Relaxed structures: Fd-3m Ge(110) on Pnnm RuSb2(110)

4 cells of Ge(110) on 3 of RuSb2(110), with [1-11] along [1-11]; the film is strained by −2.0% and −3.0% in the plane and +1.9% along its normal. The learned potential PET-MAD placed the film on the substrate, for up to three pairs of terminations. DFT then relaxed up to 6 Å on each side of the interface, with the rest of the substrate held and the rest of the film rigid, and the same atoms of each slab alone.

The interface (Ge88H8Ru30Sb60), relaxed in r2SCAN+rVV10:
186
Lattice="3.2012 8.9645 0 -9.6037 0 0 0 0 57.6" pbc="T T F"
Sb -6.402 3.891 6.551
Sb -3.2 3.891 6.551
Sb 0.001 3.891 6.551
Sb -4.799 8.887 7.495
Sb -1.598 8.887 7.495
Sb 1.603 8.887 7.495
Ru -8.003 2.451 8.18
Ru -4.802 2.451 8.18
Ru -1.601 2.451 8.18
Ru -6.402 6.933 8.267
Ru -3.201 6.933 8.267
Ru 0 6.933 8.267
Sb -4.798 4.994 9.077
Sb -1.597 4.994 9.077
Sb 1.604 4.994 9.077
Sb -6.401 1.89 10.241
Sb -3.199 1.89 10.241
Sb 0.002 1.89 10.241
Sb -6.402 8.002 10.639
Sb -3.201 8.002 10.639
Sb 0 8.002 10.639
Sb -4.802 4.89 11.907
Sb -1.601 4.89 11.907
Sb 1.601 4.89 11.907
Ru -6.403 2.922 12.693
Ru -3.201 2.922 12.693
Ru 0 2.922 12.693
Ru -4.802 7.405 12.693
Ru -1.601 7.405 12.693
Ru 1.601 7.405 12.693
Sb -8.003 0.955 13.478
Sb -4.802 0.955 13.478
Sb -1.601 0.955 13.478
Sb -6.402 6.853 14.738
Sb -3.201 6.853 14.738
Sb 0 6.853 14.738
Sb -6.403 3.994 15.099
Sb -3.201 3.994 15.099
Sb 0 3.994 15.099
Sb -8.003 0.928 16.359
Sb -4.802 0.928 16.359
Sb -1.601 0.928 16.359
Ru -8.003 3.442 17.145
Ru -4.802 3.442 17.145
Ru -1.601 3.442 17.145
Ru -6.403 7.925 17.145
Ru -3.201 7.925 17.145
Ru 0 7.925 17.145
Sb -4.802 5.957 17.93
Sb -1.601 5.957 17.93
Sb 1.601 5.957 17.93
Sb -6.403 2.891 19.19
Sb -3.201 2.891 19.19
Sb 0 2.891 19.19
Sb -6.403 0.032 19.551
Sb -3.201 0.032 19.551
Sb 0 0.032 19.551
Sb -4.802 5.93 20.811
Sb -1.601 5.93 20.811
Sb 1.601 5.93 20.811
Ru -6.403 3.962 21.597
Ru -3.201 3.962 21.597
Ru 0 3.962 21.597
Ru -4.802 8.445 21.597
Ru -1.601 8.445 21.597
Ru 1.601 8.445 21.597
Sb -8.003 1.994 22.382
Sb -4.802 1.994 22.382
Sb -1.601 1.994 22.382
Sb -6.425 7.915 23.666
Sb -3.196 7.889 23.663
Sb -0.004 7.88 23.683
Sb -6.397 5.028 24.004
Sb -3.178 5.027 24.008
Sb 0.028 5.016 24.015
Sb -7.905 1.863 25.138
Sb -1.772 1.917 25.19
Sb -4.777 1.939 25.338
Ru -0.061 0.133 26.035
Ru -7.95 4.356 26.017
Ru -1.586 4.437 26.024
Ru -4.794 4.514 26.041
Ru -3.195 8.931 26.113
Ru 0.019 8.88 26.228
Sb -1.624 6.957 26.812
Sb -4.956 7.077 26.753
Sb 1.528 6.868 26.92
Sb 0.005 2.723 27.391
Sb -6.293 3.519 27.941
Sb -3.145 4.525 28.112
Ge -5.939 0.847 28.704
Ge -3.423 0.577 28.772
Ge -2.852 6.997 29.411
Ge -5.347 7.257 29.432
Ge 0.711 5.589 29.483
Ge -2.572 2.664 29.828
Ge -0.193 3.294 29.923
Ge -6.513 5.187 29.912
Ge -6.435 1.54 31.247
Ge 0.577 8.583 31.167
Ge -6.544 8.496 31.292
Ge -8.824 1.76 31.535
Ge -2.462 6.128 31.65
Ge -5.746 3.829 31.717
Ge -3.354 3.891 31.748
Ge -0.079 6.29 31.668
Ge -3.255 0.534 33.449
Ge -5.765 7.39 33.442
Ge -5.69 0.612 33.454
Ge -0.052 2.819 33.567
Ge -6.497 5.087 33.62
Ge 0.727 5.095 33.596
Ge -3.34 7.329 33.559
Ge -2.456 2.778 33.652
Ge -8.902 1.729 35.577
Ge -6.487 1.695 35.576
Ge -3.285 3.936 35.576
Ge -5.701 3.97 35.577
Ge -2.499 6.211 35.577
Ge -0.084 6.178 35.576
Ge -6.487 8.419 35.576
Ge 0.702 8.452 35.577
Ge -5.701 0.608 37.615
Ge -3.285 0.575 37.615
Ge -2.499 2.85 37.615
Ge -0.084 2.816 37.615
Ge -6.487 5.057 37.615
Ge 0.702 5.091 37.615
Ge -5.701 7.332 37.615
Ge -3.285 7.298 37.615
Ge -8.902 1.729 39.654
Ge -6.487 1.695 39.653
Ge -3.285 3.936 39.653
Ge -5.701 3.97 39.654
Ge -2.499 6.211 39.654
Ge -0.084 6.178 39.653
Ge -6.487 8.419 39.653
Ge 0.702 8.452 39.654
Ge -5.701 0.608 41.692
Ge -3.285 0.575 41.691
Ge -2.499 2.85 41.692
Ge -0.084 2.816 41.691
Ge -6.487 5.057 41.691
Ge 0.702 5.091 41.692
Ge -5.701 7.332 41.692
Ge -3.285 7.298 41.691
Ge -8.902 1.729 43.73
Ge -6.487 1.695 43.729
Ge -3.285 3.936 43.729
Ge -5.701 3.97 43.73
Ge -2.499 6.211 43.73
Ge -0.084 6.178 43.729
Ge -6.487 8.419 43.729
Ge 0.702 8.452 43.73
Ge -5.704 0.612 45.766
Ge -3.287 0.578 45.762
Ge -0.086 2.819 45.762
Ge -2.502 2.853 45.766
Ge -6.488 5.06 45.762
Ge 0.699 5.094 45.766
Ge -5.704 7.336 45.766
Ge -3.287 7.301 45.762
Ge -8.907 1.739 47.8
Ge -6.489 1.697 47.799
Ge -3.288 3.938 47.799
Ge -5.706 3.98 47.8
Ge -2.505 6.221 47.8
Ge -0.086 6.18 47.799
Ge -6.489 8.421 47.799
Ge 0.696 8.462 47.8
Ge -5.701 0.611 49.825
Ge -3.297 0.589 49.824
Ge -0.096 2.83 49.824
Ge -2.499 2.852 49.825
Ge -6.498 5.071 49.824
Ge 0.702 5.093 49.825
Ge -5.701 7.334 49.825
Ge -3.297 7.312 49.824
H -6.251 1.405 51.023
H 0.45 2.04 51.025
H -3.049 3.646 51.023
H -5.952 4.281 51.025
H 0.152 5.887 51.023
H -2.751 6.522 51.025
H -6.251 8.128 51.023
H 0.451 8.763 51.025

The strained slab of Fd-3m Ge(110) alone (Ge88H8), relaxed in r2SCAN+rVV10:
96
Lattice="3.2012 8.9645 0 -9.6037 0 0 0 0 35.84" pbc="T T F"
Ge -5.845 0.889 6.965
Ge -2.644 3.131 6.965
Ge 0.558 5.372 6.965
Ge -5.845 7.613 6.965
Ge -3.522 0.991 7.758
Ge -0.321 3.232 7.758
Ge -6.723 5.474 7.758
Ge -3.522 7.714 7.758
Ge -6.481 1.674 9.306
Ge -3.28 3.915 9.306
Ge -0.079 6.156 9.306
Ge -6.481 8.397 9.306
Ge -8.911 1.738 9.38
Ge -5.709 3.978 9.38
Ge -2.508 6.22 9.38
Ge 0.693 8.461 9.38
Ge -5.71 0.628 11.387
Ge -3.292 0.59 11.432
Ge -0.091 2.831 11.432
Ge -2.508 2.869 11.387
Ge -6.493 5.072 11.432
Ge 0.693 5.11 11.387
Ge -3.292 7.313 11.432
Ge -5.71 7.351 11.387
Ge -8.899 1.734 13.447
Ge -6.484 1.701 13.446
Ge -3.282 3.942 13.446
Ge -5.698 3.975 13.447
Ge -2.496 6.217 13.447
Ge -0.081 6.183 13.446
Ge -6.484 8.424 13.446
Ge 0.705 8.458 13.447
Ge -5.698 0.614 15.485
Ge -3.282 0.58 15.484
Ge -0.081 2.821 15.484
Ge -2.496 2.855 15.485
Ge -6.484 5.062 15.484
Ge 0.705 5.096 15.485
Ge -5.698 7.337 15.485
Ge -3.282 7.303 15.484
Ge -8.899 1.734 17.523
Ge -6.484 1.701 17.522
Ge -3.282 3.942 17.522
Ge -5.698 3.975 17.523
Ge -2.496 6.217 17.523
Ge -0.081 6.183 17.522
Ge -6.484 8.424 17.522
Ge 0.705 8.458 17.523
Ge -5.698 0.614 19.561
Ge -3.282 0.58 19.561
Ge -0.081 2.821 19.561
Ge -2.496 2.855 19.561
Ge -6.484 5.062 19.561
Ge 0.705 5.096 19.561
Ge -5.698 7.337 19.561
Ge -3.282 7.303 19.561
Ge -8.899 1.734 21.6
Ge -6.484 1.701 21.599
Ge -3.282 3.942 21.599
Ge -5.698 3.975 21.6
Ge -2.496 6.217 21.6
Ge -0.081 6.183 21.599
Ge -6.484 8.424 21.599
Ge 0.705 8.458 21.6
Ge -5.701 0.618 23.636
Ge -3.284 0.584 23.632
Ge -0.083 2.825 23.632
Ge -2.499 2.859 23.636
Ge -6.485 5.066 23.632
Ge 0.702 5.1 23.636
Ge -5.701 7.341 23.636
Ge -3.284 7.307 23.632
Ge -8.904 1.744 25.67
Ge -6.486 1.703 25.668
Ge -3.285 3.944 25.668
Ge -5.703 3.985 25.67
Ge -2.502 6.226 25.67
Ge -0.083 6.185 25.668
Ge -6.486 8.426 25.668
Ge 0.699 8.467 25.67
Ge -5.697 0.616 27.694
Ge -3.294 0.594 27.693
Ge -0.093 2.835 27.693
Ge -2.496 2.857 27.694
Ge -6.495 5.076 27.693
Ge 0.705 5.099 27.694
Ge -5.697 7.34 27.694
Ge -3.294 7.317 27.693
H -6.248 1.41 28.892
H 0.454 2.045 28.895
H -3.046 3.651 28.892
H -5.949 4.286 28.895
H 0.155 5.892 28.892
H -2.748 6.527 28.895
H -6.248 8.133 28.892
H 0.453 8.768 28.895
